Relaxed point defects in MgCd2O3 (C2/m)

Each is one defect in a periodic cell, named by the atoms that it adds and removes. Nearby atoms may have rearranged, and its site needn't be the most stable one. Unless it was free, the lattice is the bulk crystal's, which may come from another functional.

O in place of one Cd atom (Cd23Mg12O37, charge -1, atomic moments summing to 0.9 μB), loosely relaxed in r2SCAN:
72
Lattice="0 -9.6447 0 -8.3577 -4.8223 0.0101 3.732 0 -10.5804" pbc="T T T"
Cd 3.722 -4.824 -10.56
Mg -4.636 -12.875 -10.53
Cd 1.051 -9.646 -10.455
Mg -4.636 -6.417 -10.531
O 1.915 -1.856 -9.552
O 1.912 -7.792 -9.549
O -3.617 -11.358 -9.396
O -1.028 -9.646 -9.386
O -3.621 -7.94 -9.392
O -0.88 -6.498 -9.44
O -3.788 -4.824 -9.416
O -0.889 -3.154 -9.432
O 1.762 -4.822 -9.346
Cd 0.007 -7.959 -8.057
Cd 0.005 -1.689 -8.062
Cd -2.769 -9.645 -7.95
Cd 2.801 -6.528 -7.956
Cd 0.008 -4.826 -7.968
Cd 2.8 -3.116 -7.953
Cd -2.904 -6.353 -7.927
Cd -2.903 -3.293 -7.924
O 1.397 -9.653 -7.436
O -1.824 -11.329 -6.526
O -4.487 -9.647 -6.515
O -1.832 -7.95 -6.524
O 0.902 -6.562 -6.485
O -1.709 -4.822 -6.527
O 0.896 -3.081 -6.483
O -4.627 -12.633 -6.357
O -4.626 -6.657 -6.355
O 1.344 -9.646 -6.057
Cd -3.754 -4.824 -5.374
Mg -3.653 -11.231 -5.284
Cd -6.452 -9.645 -5.337
Cd -0.911 -9.644 -5.277
Mg -3.651 -8.06 -5.285
Mg -0.896 -6.449 -5.323
Mg -0.895 -3.195 -5.322
Mg -6.373 -12.705 -5.22
Mg -6.374 -6.588 -5.219
O -2.859 -9.645 -4.086
O 0.11 -7.951 -4.111
O -2.674 -6.545 -4.122
O -0.069 -4.826 -4.141
O -2.676 -3.109 -4.12
O 0.112 -1.706 -4.113
O -5.481 -11.295 -4.039
O -5.485 -8.003 -4.034
O -5.582 -4.822 -3.967
Cd -1.843 -4.824 -2.718
Cd -7.419 -11.206 -2.638
Cd -4.596 -9.647 -2.592
Cd -7.419 -8.088 -2.634
Cd -1.829 -8.056 -2.629
Cd -4.596 -6.425 -2.633
Cd -7.397 -4.827 -2.642
Cd -4.596 -3.222 -2.63
Cd -1.827 -1.593 -2.634
O -0.953 -6.474 -1.272
O -0.955 -3.168 -1.268
O -6.554 -12.737 -1.217
O -3.748 -11.335 -1.202
O -6.374 -9.65 -1.187
O -0.798 -9.647 -1.248
O -3.751 -7.953 -1.2
O -6.549 -6.551 -1.219
O -3.566 -4.823 -1.225
Mg -5.576 -11.269 -0.011
Mg -5.574 -8.02 -0.011
Mg -2.774 -6.404 -0.048
Cd -5.603 -4.823 -0.031
Mg -2.771 -3.243 -0.05

O in place of one Cd atom (Cd23Mg12O37, charge -3, atomic moments summing to 0.9 μB), loosely relaxed in r2SCAN:
72
Lattice="0 -9.6447 0 -8.3577 -4.8223 0.0101 3.732 0 -10.5804" pbc="T T T"
Mg -1.905 -11.222 -10.553
Mg 0.898 -3.092 -10.569
Mg -4.632 -6.442 -10.536
Cd -1.808 -4.818 -10.546
Cd 3.547 -4.716 -10.309
O 1.387 -4.821 -9.789
O -3.534 -7.853 -9.501
O 1.874 -1.637 -9.471
O -3.649 -11.371 -9.408
O 1.895 -7.947 -9.422
O -0.877 -6.56 -9.406
O -0.91 -3.058 -9.409
O -1.107 -9.643 -9.302
O -3.82 -4.785 -9.336
Cd -5.555 -11.439 -7.922
Cd -3.016 -9.527 -7.93
Cd -0.033 -8.05 -7.932
Cd -2.802 -6.43 -7.93
Cd 0.257 -4.704 -7.933
O 2.786 -4.492 -7.947
Cd -2.725 -3.228 -7.921
Cd 0.041 -1.607 -7.934
Cd 2.8 -0.233 -7.935
O -1.651 -4.826 -6.559
O -1.876 -11.379 -6.455
O 1.062 -9.612 -6.523
O 0.894 -6.543 -6.455
O -4.657 -12.77 -6.429
O -1.857 -7.878 -6.449
O -4.628 -6.461 -6.396
O 0.771 -3.024 -6.354
O -4.153 -9.654 -6.081
Cd -6.308 -9.537 -5.553
Cd -0.951 -9.641 -5.314
Mg 1.861 -8.015 -5.288
Mg -3.662 -7.925 -5.291
Mg -0.852 -6.403 -5.307
Cd -3.653 -4.811 -5.272
Mg -0.895 -3.195 -5.269
Mg 1.877 -1.62 -5.324
Mg -3.628 -11.322 -5.238
O -5.501 -11.334 -4.098
O -5.502 -7.916 -4.08
O 0.085 -7.927 -4.09
O -2.66 -6.521 -4.088
O -5.715 -4.79 -4.111
O -0.088 -4.806 -4.069
O -2.682 -3.127 -4.081
O 0.069 -1.666 -4.044
O -2.753 -9.646 -3.846
Cd -4.685 -12.853 -2.661
Cd -4.664 -9.637 -2.687
Cd -4.668 -6.403 -2.694
Cd -7.424 -14.447 -2.634
Cd -1.824 -11.224 -2.591
Cd -7.425 -8.068 -2.631
Cd -1.807 -8.032 -2.615
Cd 0.933 -6.357 -2.648
Cd -1.829 -4.816 -2.592
O -3.741 -4.827 -1.437
O -6.583 -12.741 -1.187
O -3.826 -11.333 -1.198
O -6.404 -9.63 -1.211
O -0.776 -9.616 -1.168
O -3.814 -7.941 -1.192
O -6.555 -6.48 -1.237
O -0.984 -6.509 -1.188
O -0.997 -3.089 -1.194
Mg -8.355 -12.837 0.011
Cd -2.838 -9.627 -0.008
Mg -5.601 -8.017 -0.009
Mg -2.859 -6.498 -0.041

O in place of one Cd atom (Cd23Mg12O37, charge +1, atomic moments summing to 0.9 μB), loosely relaxed in r2SCAN:
72
Lattice="0 -9.6447 0 -8.3577 -4.8223 0.0101 3.732 0 -10.5804" pbc="T T T"
Mg -1.808 -11.264 -10.552
Cd -1.808 -4.829 -10.565
Cd -4.631 -9.604 -10.487
O -3.436 -7.937 -9.51
O 1.698 -4.929 -9.465
O -3.612 -11.366 -9.394
O 1.942 -7.951 -9.391
O -0.813 -6.528 -9.41
O -0.799 -3.118 -9.376
O -0.958 -9.679 -9.323
O -3.79 -4.839 -9.333
O 2.231 -1.919 -8.964
Cd -2.866 -9.571 -7.962
Cd -2.732 -6.427 -7.999
Cd -5.557 -14.28 -7.926
Cd -0.024 -11.25 -7.867
Cd -0.001 -8.036 -7.931
O -5.552 -7.566 -7.917
Cd 2.802 -6.257 -7.941
Cd 0.105 -4.747 -7.904
Cd -2.754 -3.215 -7.925
O -4.979 -6.73 -6.877
O -4.71 -12.765 -6.466
O -1.939 -11.338 -6.457
O 1.029 -9.652 -6.531
O -1.966 -7.932 -6.485
O 0.859 -6.53 -6.471
O -1.796 -4.855 -6.529
O -4.457 -9.756 -6.395
O 0.672 -3.106 -6.35
Cd 1.87 -4.779 -5.376
Mg -3.715 -11.283 -5.272
Cd -0.952 -9.649 -5.296
Mg -3.713 -8.163 -5.286
Mg 1.848 -8.019 -5.288
Mg -0.952 -6.439 -5.307
Cd -3.708 -4.789 -5.272
Mg 1.722 -1.657 -5.287
Mg -0.993 -3.208 -5.238
O -5.516 -7.921 -4.174
O -2.798 -6.551 -4.195
O -5.702 -4.871 -4.17
O -5.526 -11.372 -4.066
O 0.035 -7.963 -4.094
O -0.137 -4.838 -4.054
O -2.738 -3.117 -4.055
O -2.879 -9.647 -4.001
O 0.025 -1.689 -4.028
Cd -4.653 -9.66 -2.658
Cd -1.856 -8.045 -2.656
Cd -4.646 -6.414 -2.701
Cd -1.847 -11.234 -2.585
Cd 0.931 -9.636 -2.646
Cd 0.933 -6.409 -2.647
Cd -1.839 -4.834 -2.619
Cd 0.93 -3.262 -2.639
Cd -4.638 -3.223 -2.622
O -6.512 -6.506 -1.256
O -3.616 -4.83 -1.281
O -6.535 -12.78 -1.184
O -6.353 -9.662 -1.222
O -3.761 -7.932 -1.221
O -0.963 -6.545 -1.221
O -3.693 -11.368 -1.09
O -0.791 -9.696 -1.11
O -0.989 -3.089 -1.1
Mg -8.343 -12.843 0.006
Cd -2.786 -9.61 -0.013
Mg -5.503 -8.03 -0.041
Mg -8.211 -6.484 0.007
Mg -2.773 -6.46 -0.007
Mg -2.783 -3.344 0.001

Mg in place of one O atom (Cd24Mg13O35, charge +2), loosely relaxed in r2SCAN:
72
Lattice="0 -9.6447 0 -8.3577 -4.8223 0.0101 3.732 0 -10.5804" pbc="T T T"
Cd 0.957 -9.611 -10.571
Mg -1.862 -7.961 -10.571
Mg 0.908 -6.395 -10.574
Cd -4.574 -9.752 -10.445
Mg -2.88 -12.23 -9.507
O -0.952 -2.906 -9.537
O -1.05 -9.6 -9.423
O 1.91 -7.908 -9.395
O -3.663 -7.83 -9.398
O -0.876 -6.488 -9.389
O 1.654 -4.758 -9.401
O 1.968 -1.669 -9.422
O -3.721 -4.336 -9.198
Cd -0.023 -11.24 -7.95
Cd -2.848 -9.681 -7.979
Cd -5.486 -11.231 -7.945
Cd 2.772 -9.642 -7.945
Cd 0.007 -8.061 -7.936
Cd -2.756 -6.429 -7.925
Cd 0.033 -4.846 -7.917
Cd 2.781 -3.236 -7.949
Cd -2.877 -3.471 -7.238
O -1.909 -11.345 -6.499
O 1.039 -9.682 -6.518
O -4.553 -9.609 -6.451
O -1.92 -8.007 -6.527
O 0.91 -6.562 -6.492
O -4.67 -6.474 -6.524
O 0.862 -3.112 -6.503
O -1.604 -4.96 -6.411
O -4.808 -12.74 -6.328
Cd -0.917 -9.663 -5.314
Mg -3.704 -8.031 -5.333
Mg 1.819 -8.023 -5.272
Mg -0.894 -6.497 -5.27
Cd 1.848 -4.833 -5.307
Mg 1.834 -1.631 -5.32
Mg -3.756 -11.212 -5.228
Mg -0.837 -3.248 -5.22
Cd -3.791 -4.936 -5.12
O -2.711 -3.165 -4.167
O -2.88 -9.657 -4.104
O 0.055 -7.962 -4.06
O -5.51 -7.88 -4.135
O -2.701 -6.579 -4.114
O 0.064 -1.737 -4.101
O -5.525 -11.334 -4.004
O -5.746 -4.798 -4.015
O -0.075 -4.841 -4.041
Cd -4.636 -9.536 -2.759
Cd 0.892 -9.671 -2.67
Cd -1.9 -8.081 -2.684
Cd -4.598 -3.229 -2.687
Cd -1.816 -1.635 -2.712
Cd -7.413 -8.068 -2.628
Cd -4.672 -6.419 -2.623
Cd 0.919 -6.396 -2.629
Cd -1.837 -4.851 -2.634
O -3.612 -11.318 -1.336
O -3.658 -4.78 -1.259
O -0.799 -9.715 -1.222
O -6.332 -9.553 -1.246
O -3.783 -7.913 -1.187
O -6.598 -6.458 -1.171
O -1.059 -6.528 -1.199
O -0.963 -3.223 -1.196
O -6.702 -12.456 -0.863
Mg -5.208 -10.946 -0.35
Mg -0.321 -8.117 -0.193
Mg -0.069 -1.758 -0.098
Cd -5.572 -4.821 -0.019
Mg -2.765 -3.196 -0.034

Mg in place of one O atom (Cd24Mg13O35, charge +4), loosely relaxed in r2SCAN:
72
Lattice="0 -9.6447 0 -8.3577 -4.8223 0.0101 3.732 0 -10.5804" pbc="T T T"
Mg 0.959 -6.437 -10.57
O -1.079 -9.65 -9.453
O -0.644 -3.17 -9.502
O -3.658 -7.9 -9.434
O 1.97 -7.91 -9.351
O -0.846 -6.506 -9.411
O 1.847 -4.844 -9.404
O 2.022 -1.654 -9.445
Mg -2.438 -12.299 -9.098
O -3.595 -4.337 -9.083
Cd 0.048 -11.222 -7.995
Cd -2.838 -9.437 -7.977
Cd -2.736 -6.371 -7.959
Cd 0.011 -4.803 -7.973
Cd 2.765 -9.626 -7.943
Cd -0.003 -8.04 -7.935
Cd 2.644 -6.355 -7.856
Cd 2.756 -3.196 -7.948
O -2.171 -11.401 -7.301
Cd -3.088 -3.674 -6.917
O 0.984 -9.685 -6.53
O -4.586 -9.607 -6.525
O -1.928 -7.969 -6.508
O -4.657 -6.447 -6.538
O 0.851 -3.115 -6.503
O 0.824 -6.552 -6.432
O -1.551 -4.976 -6.389
O -4.976 -12.627 -6.349
Cd -0.969 -9.692 -5.38
Mg 1.805 -1.634 -5.356
Mg -3.914 -11.186 -5.264
Mg -3.703 -8.042 -5.338
Cd 1.816 -4.832 -5.289
Mg 1.743 -8.036 -5.238
Mg -0.901 -6.529 -5.249
Mg -0.791 -3.404 -5.205
Cd -3.839 -5.096 -4.941
O -2.745 -3.128 -4.374
O -2.899 -9.718 -4.207
O -5.504 -7.858 -4.156
O -0.008 -1.759 -4.192
O -2.666 -6.662 -4.068
O 0.039 -8.002 -4.019
O -0.072 -4.879 -3.984
O -5.792 -4.781 -4.012
O -5.575 -11.321 -3.95
Cd -1.87 -11.29 -2.784
Cd -4.614 -9.514 -2.786
Cd -4.552 -3.228 -2.732
Cd 0.937 -3.217 -2.694
Cd 0.838 -0.096 -2.716
Cd -1.853 -8.127 -2.625
Cd -4.69 -6.462 -2.562
Cd -1.822 -4.904 -2.632
Cd -7.424 -11.291 -2.545
O -3.654 -11.294 -1.362
O -6.352 -9.45 -1.299
O -3.638 -4.787 -1.319
O -0.998 -3.138 -1.275
O -0.722 -9.646 -1.169
O -3.742 -7.943 -1.174
O -1.006 -6.528 -1.16
O -6.591 -6.428 -1.164
O -6.748 -12.093 -0.371
Mg -5.267 -10.837 -0.399
Cd -8.319 -9.647 -0.06
Cd -5.562 -4.793 -0.053
Mg -2.722 -3.198 -0.072
Mg -0.061 -1.725 -0.127
Cd -2.734 -9.616 0.002
Mg -0.178 -8.083 -0.032
Mg -5.562 -7.943 -0.005

Mg in place of one O atom (Cd24Mg13O35, charge +3, atomic moments summing to 0.6 μB), loosely relaxed in r2SCAN:
72
Lattice="0 -9.6447 0 -8.3577 -4.8223 0.0101 3.732 0 -10.5804" pbc="T T T"
Mg 0.943 -6.422 -10.57
Cd -4.567 -9.701 -10.527
O -1.077 -9.646 -9.473
O -0.699 -3.098 -9.509
O 1.939 -7.916 -9.366
O -3.653 -7.826 -9.424
O -0.862 -6.492 -9.424
O 1.761 -4.804 -9.409
O 2.024 -1.651 -9.436
Mg -2.512 -12.189 -9.122
O -3.611 -4.273 -9.069
Cd 0.071 -11.215 -8.005
Cd -2.885 -9.486 -8.009
Cd -0.009 -8.04 -7.953
Cd -2.743 -6.366 -7.957
Cd 0 -4.787 -7.987
Cd 2.777 -9.612 -7.941
Cd 2.733 -6.356 -7.91
Cd 2.768 -3.212 -7.946
O -2.07 -11.39 -7.201
Cd -3.063 -3.633 -6.935
O 0.997 -9.685 -6.523
O -4.588 -9.597 -6.471
O -1.934 -7.99 -6.529
O 0.843 -6.558 -6.463
O -4.666 -6.448 -6.523
O 0.859 -3.115 -6.496
O -1.554 -4.986 -6.39
O -4.96 -12.643 -6.328
Cd -0.988 -9.728 -5.411
Mg -3.705 -8.041 -5.337
Mg 1.74 -8.045 -5.256
Mg -0.898 -6.543 -5.265
Cd 1.815 -4.844 -5.3
Mg 1.811 -1.636 -5.345
Mg -3.922 -11.189 -5.235
Mg -0.787 -3.395 -5.21
Cd -3.833 -5.061 -4.964
O -2.735 -3.124 -4.354
O -2.892 -9.714 -4.177
O -0.006 -1.763 -4.177
O -5.51 -7.859 -4.141
O -2.668 -6.654 -4.081
O 0.031 -8.009 -4.041
O -0.076 -4.879 -3.99
O -5.789 -4.783 -4.01
O -5.572 -11.323 -3.943
Cd -4.623 -9.51 -2.775
Cd -1.854 -1.657 -2.766
Cd -4.57 -3.232 -2.712
Cd 0.938 -3.234 -2.669
Cd 0.836 -0.086 -2.714
Cd -1.856 -8.127 -2.632
Cd -4.696 -6.448 -2.569
Cd -1.816 -4.907 -2.611
Cd -7.432 -11.294 -2.549
O -3.63 -11.298 -1.367
O -6.352 -9.485 -1.29
O -3.645 -4.788 -1.319
O -0.724 -9.653 -1.163
O -3.75 -7.932 -1.187
O -1.004 -6.542 -1.16
O -6.593 -6.431 -1.177
O -0.985 -3.17 -1.244
O -6.661 -12.261 -0.537
Mg -5.255 -10.881 -0.409
Mg -2.737 -3.207 -0.052
Mg -0.059 -1.732 -0.122
Cd -2.74 -9.611 0.001
Mg -0.168 -8.072 -0.033
Mg -5.576 -7.946 -0.006
Cd -5.59 -4.765 -0.046

Cd in place of one O atom (Cd25Mg12O35, charge +2), loosely relaxed in r2SCAN:
72
Lattice="0 -9.6447 0 -8.3577 -4.8223 0.0101 3.732 0 -10.5804" pbc="T T T"
Cd 0.927 -9.628 -10.563
Mg -1.857 -7.984 -10.569
Mg 0.914 -6.409 -10.571
Cd -1.872 -4.756 -10.565
Cd -3.505 -11.563 -9.443
O -1.069 -9.64 -9.385
O -3.667 -7.892 -9.387
O 1.946 -7.92 -9.398
O -0.872 -6.505 -9.364
O 1.7 -4.785 -9.384
O -0.928 -3.009 -9.417
O 1.932 -1.686 -9.413
O -3.827 -4.677 -9.324
Cd -0.011 -11.226 -7.924
Cd 2.781 -9.637 -7.922
Cd 0.009 -8.05 -7.928
Cd -2.782 -6.408 -7.933
Cd 0.007 -4.806 -7.935
Cd 2.775 -3.224 -7.933
Cd -2.752 -9.516 -7.815
Cd 2.671 -6.377 -7.815
Cd -2.711 -3.448 -7.581
O -1.905 -11.348 -6.473
O -4.554 -9.618 -6.469
O 1.042 -9.646 -6.506
O -1.906 -7.924 -6.46
O -4.683 -6.508 -6.493
O 0.868 -3.122 -6.491
O -4.711 -12.767 -6.425
O 0.876 -6.55 -6.445
O -1.645 -4.901 -6.408
Mg -3.714 -11.25 -5.28
Cd -0.909 -9.649 -5.278
Mg -3.728 -8.005 -5.277
Mg 1.85 -8.03 -5.258
Mg -0.903 -6.461 -5.256
Cd 1.848 -4.81 -5.259
Mg 1.857 -1.626 -5.307
Cd -3.739 -4.87 -5.229
Mg -0.869 -3.222 -5.232
O -5.51 -11.359 -4.052
O -2.906 -9.635 -4.108
O -5.509 -7.899 -4.093
O -2.723 -6.531 -4.09
O -2.707 -3.145 -4.136
O 0.087 -1.726 -4.116
O 0.059 -7.956 -4.044
O -5.705 -4.8 -4.037
O -0.086 -4.832 -4.019
Cd -1.842 -11.248 -2.728
Cd -4.641 -9.587 -2.708
Cd -1.91 -8.056 -2.688
Cd -1.867 -4.839 -2.653
Cd -4.586 -3.249 -2.701
Cd 0.921 -0.038 -2.682
Cd -7.424 -11.231 -2.611
Cd -7.404 -8.049 -2.634
Cd -4.657 -6.401 -2.613
O -3.656 -11.347 -1.304
O -0.852 -9.731 -1.297
O -6.342 -9.623 -1.197
O -3.782 -7.927 -1.171
O -6.582 -6.475 -1.171
O -1.025 -6.54 -1.174
O -3.638 -4.786 -1.221
O -1.003 -3.101 -1.225
O -6.7 -12.544 -0.899
Mg -5.223 -11.133 -0.241
Mg -0.293 -8.244 -0.231
Cd -0.086 -4.696 -0.062
Mg -2.776 -3.189 -0.018
Mg -0.029 -1.639 -0.025

Cd in place of one O atom (Cd25Mg12O35, charge +4), loosely relaxed in r2SCAN:
72
Lattice="0 -9.6447 0 -8.3577 -4.8223 0.0101 3.732 0 -10.5804" pbc="T T T"
Cd 0.954 -9.623 -10.566
Mg 0.93 -6.428 -10.569
O -0.688 -3.112 -9.471
O -1.181 -9.729 -9.444
O -3.683 -7.902 -9.427
O 1.945 -7.904 -9.368
O -0.877 -6.527 -9.394
O 1.808 -4.835 -9.389
O 1.989 -1.652 -9.446
O -3.712 -4.417 -9.151
Cd -2.695 -11.906 -9.069
Cd 0.027 -11.221 -7.959
Cd -2.752 -6.375 -7.967
Cd 0.001 -4.784 -7.975
Cd 2.737 -9.63 -7.941
Cd -2.832 -9.369 -7.898
Cd 0.003 -8.021 -7.918
Cd 2.643 -6.356 -7.861
Cd 2.737 -3.178 -7.938
Cd -3.042 -3.707 -7.004
O -2.139 -11.303 -6.893
O 0.982 -9.663 -6.534
O -4.591 -9.589 -6.534
O -1.919 -7.922 -6.48
O -4.648 -6.439 -6.523
O 0.862 -3.096 -6.489
O -4.92 -12.64 -6.382
O 0.849 -6.539 -6.433
O -1.531 -4.962 -6.379
Mg -3.825 -11.191 -5.297
Cd -0.958 -9.678 -5.347
Mg -3.707 -8.014 -5.303
Cd 1.824 -4.818 -5.282
Mg 1.808 -1.616 -5.325
Mg 1.772 -8.016 -5.243
Mg -0.893 -6.51 -5.239
Mg -0.802 -3.362 -5.201
Cd -3.833 -5.053 -4.954
O -2.732 -3.15 -4.319
O -2.902 -9.682 -4.188
O 0.008 -1.747 -4.169
O -5.501 -7.853 -4.137
O -5.547 -11.322 -3.989
O 0.04 -7.99 -4.033
O -2.675 -6.625 -4.043
O -0.074 -4.855 -3.986
O -5.791 -4.776 -4.026
Cd -1.856 -11.275 -2.778
Cd -4.628 -9.523 -2.787
Cd -4.561 -3.234 -2.736
Cd 0.938 -3.209 -2.674
Cd 0.856 -0.067 -2.699
Cd -1.867 -8.113 -2.632
Cd 0.915 -6.442 -2.611
Cd -1.833 -4.878 -2.624
Cd -4.695 -6.439 -2.549
O -3.629 -11.308 -1.374
O -6.376 -9.51 -1.281
O -3.649 -4.79 -1.283
O -1.002 -3.133 -1.261
O -0.785 -9.672 -1.215
O -3.77 -7.957 -1.158
O -6.6 -6.429 -1.157
O -1.001 -6.522 -1.133
O -6.699 -12.323 -0.658
Mg -5.26 -10.934 -0.465
Mg -0.217 -8.131 -0.098
Cd -0.005 -4.788 -0.067
Mg -2.741 -3.188 -0.065
Mg -0.071 -1.701 -0.112
Mg -5.596 -7.96 -0.012
Cd -5.593 -4.746 -0.01

Cd in place of one O atom (Cd25Mg12O35, charge +3, atomic moments summing to 0.8 μB), loosely relaxed in r2SCAN:
72
Lattice="0 -9.6447 0 -8.3577 -4.8223 0.0101 3.732 0 -10.5804" pbc="T T T"
Cd 0.934 -9.615 -10.56
Mg -1.867 -7.971 -10.571
Mg 0.9 -6.396 -10.573
Cd -1.875 -4.752 -10.561
O -0.968 -2.939 -9.469
Cd -3.233 -11.735 -9.385
O -1.108 -9.634 -9.399
O -3.687 -7.902 -9.39
O 1.937 -7.89 -9.389
O -0.891 -6.496 -9.358
O 1.706 -4.782 -9.383
O 1.945 -1.667 -9.434
O -3.784 -4.467 -9.246
Cd -0.029 -11.232 -7.934
Cd 2.763 -9.647 -7.932
Cd 0.007 -8.045 -7.921
Cd -2.775 -6.412 -7.933
Cd 2.692 -6.392 -7.85
Cd 0.008 -4.813 -7.93
Cd 2.754 -3.206 -7.938
Cd -2.76 -9.49 -7.835
Cd -2.794 -3.526 -7.356
O -1.947 -11.329 -6.53
O 1.026 -9.66 -6.523
O -4.56 -9.638 -6.523
O -1.908 -7.934 -6.464
O -4.662 -6.493 -6.514
O 0.89 -6.549 -6.454
O 0.865 -3.115 -6.5
O -4.765 -12.748 -6.392
O -1.592 -4.948 -6.373
Mg -3.734 -11.238 -5.262
Cd -0.913 -9.659 -5.287
Mg -3.709 -8.004 -5.286
Mg 1.835 -8.027 -5.26
Cd 1.847 -4.815 -5.275
Mg 1.84 -1.625 -5.312
Mg -0.891 -6.487 -5.24
Cd -3.767 -4.912 -5.159
Mg -0.844 -3.257 -5.212
O -2.707 -3.156 -4.168
O -2.904 -9.643 -4.131
O -5.5 -7.897 -4.12
O -2.718 -6.553 -4.069
O 0.072 -1.735 -4.119
O -5.511 -11.346 -4.037
O 0.057 -7.968 -4.045
O -5.728 -4.806 -4.035
O -0.072 -4.835 -4.012
Cd -4.636 -9.562 -2.74
Cd -1.902 -8.075 -2.681
Cd -4.586 -3.249 -2.707
Cd -1.83 -1.615 -2.737
Cd 0.911 -0.033 -2.676
Cd -7.402 -8.052 -2.635
Cd -4.671 -6.408 -2.601
Cd 0.925 -6.401 -2.641
Cd -1.862 -4.844 -2.646
O -3.626 -11.329 -1.336
O -0.835 -9.723 -1.268
O -6.348 -9.593 -1.212
O -3.783 -7.929 -1.161
O -6.597 -6.459 -1.155
O -1.033 -6.52 -1.162
O -3.657 -4.778 -1.228
O -0.989 -3.159 -1.224
O -6.703 -12.503 -0.907
Mg -5.212 -11.057 -0.335
Mg -0.309 -8.188 -0.221
Mg -0.066 -1.706 -0.084
Cd -0.044 -4.778 -0.026
Mg -2.77 -3.189 -0.042

One O vacancy (Cd48Mg24O71, charge +2), loosely relaxed in r2SCAN:
143
Lattice="10.2238 4.8223 -5.3003 4.6257 4.8223 10.5703 7.4378 -9.6447 -5.2969" pbc="T T T"
O 15.944 -3.085 -9.408
Cd 13.965 -6.407 -7.967
Cd 13.919 -3.24 -7.94
O 17.625 -3.09 -6.561
O 12.074 -6.529 -6.534
O 14.988 -4.799 -6.532
O 12.001 -3.137 -6.479
O 14.786 -1.705 -6.486
O 12.188 0 -6.509
Mg 10.419 -6.422 -5.426
Cd 13.025 -4.808 -5.294
Mg 10.211 -3.206 -5.294
Mg 15.777 -3.199 -5.292
Mg 12.994 -1.617 -5.291
Mg 18.575 -1.62 -5.314
Cd 10.219 -0.011 -5.299
Cd 15.777 0.016 -5.282
Mg 13.002 1.63 -5.296
Mg 10.209 3.158 -5.326
O 10.952 -4.881 -4.085
O 8.411 -3.174 -4.087
O 13.979 -3.112 -4.099
O 11.19 -1.73 -4.094
O 16.777 -1.709 -4.145
O 8.249 -0.017 -4.084
O 13.802 0.003 -4.077
O 11.202 1.73 -4.12
O 8.444 3.124 -4.13
O 11.041 4.944 -4.071
Cd 12.094 -6.407 -2.656
Cd 14.863 -1.578 -2.654
Cd 20.413 -1.606 -2.691
Cd 6.506 0.005 -2.657
Cd 17.647 -0.001 -2.673
Cd 9.295 1.589 -2.659
Cd 14.86 1.592 -2.657
Cd 12.081 3.226 -2.661
Cd 9.289 4.811 -2.658
Cd 6.401 -6.4 -2.582
Cd 9.324 -4.734 -2.584
Cd 6.484 -3.208 -2.638
Cd 12.092 -3.219 -2.646
Cd 9.287 -1.566 -2.649
Cd 12.073 0.004 -2.649
O 10.123 -6.512 -1.264
O 7.536 -4.846 -1.278
O 13.104 -4.812 -1.234
O 4.575 -3.113 -1.193
O 10.156 -3.098 -1.187
O 15.721 -3.109 -1.207
O 1.779 -1.686 -1.2
O 7.373 -1.7 -1.194
O 12.941 -1.703 -1.182
O 18.513 -1.71 -1.233
O 4.751 0.026 -1.228
O 10.341 0.009 -1.221
O 15.916 0.003 -1.234
O 7.384 1.713 -1.211
O 12.949 1.709 -1.2
O 18.553 1.712 -1.215
O 10.164 3.13 -1.219
O 15.745 3.109 -1.208
O 13.126 4.816 -1.239
Cd 11.147 -4.82 0.003
Mg 8.355 -3.171 0.01
Mg 13.93 -3.19 -0.013
Mg 5.564 -1.613 -0.002
Mg 11.151 -1.605 -0.002
Mg 16.719 -1.622 -0.03
Cd 2.781 0.013 -0.011
Cd 8.363 0.011 -0.011
Cd 13.935 0.002 -0.015
Cd 19.483 -0.01 -0.028
Mg 5.608 1.619 -0.021
Mg 11.146 1.63 -0.015
Mg 16.725 1.625 -0.023
Mg 8.363 3.209 -0.018
Mg 13.936 3.196 -0.014
Cd 11.142 4.82 -0.011
O 12.13 6.532 1.14
O 9.154 -4.817 1.176
O 6.565 -3.107 1.181
O 12.129 -3.118 1.214
O 3.766 -1.691 1.189
O 9.347 -1.69 1.196
O 14.922 -1.705 1.202
O 6.367 0.019 1.2
O 11.96 0.003 1.228
O 17.537 0.008 1.193
O 9.339 1.724 1.177
O 14.926 1.704 1.187
O 3.691 1.762 1.197
O 6.546 3.12 1.173
O 12.133 3.117 1.173
O 17.729 3.114 1.181
O 9.158 4.841 1.186
O 14.744 4.815 1.2
Cd 10.196 -3.226 2.617
Cd 7.42 -1.579 2.645
Cd 13.006 -1.591 2.643
Cd 4.65 -0.008 2.641
Cd 10.199 0.018 2.622
Cd 15.773 0.021 2.607
Cd 7.426 1.592 2.634
Cd 12.997 1.593 2.621
Cd 10.206 3.247 2.621
Cd 15.779 3.239 2.636
Cd 7.431 4.826 2.645
Cd 12.995 4.815 2.621
Cd 10.203 6.414 2.619
Cd 15.775 6.406 2.621
Cd 1.88 1.552 2.675
O 11.236 -4.859 4.014
O 11.25 4.822 4.043
O 11.123 -1.706 4.149
O 8.488 0 4.073
O 14.027 -0.039 4.118
O 5.498 1.701 4.084
O 11.065 1.718 4.081
O 8.276 3.123 4.084
O 13.85 3.088 4.094
O 13.859 6.514 4.064
O 13.798 -3.007 4.253
Mg 11.95 -3.364 5.148
Cd 12.035 0.045 5.247
Mg 9.285 -1.616 5.283
Cd 6.497 -0.007 5.28
Mg 3.714 1.602 5.285
Mg 9.266 1.642 5.265
Mg 6.487 3.196 5.271
Mg 12.052 3.212 5.263
Cd 9.278 4.827 5.264
Mg 12.063 6.437 5.253
O 10.132 -0.023 6.516
O 7.486 1.703 6.471
O 4.685 3.105 6.453
O 10.26 3.118 6.46
O 7.297 4.835 6.51
O 10.278 6.531 6.453
Cd 8.321 0.016 7.921
Cd 8.344 3.234 7.923
Cd 5.555 4.803 7.906
Cd 8.374 6.403 7.894
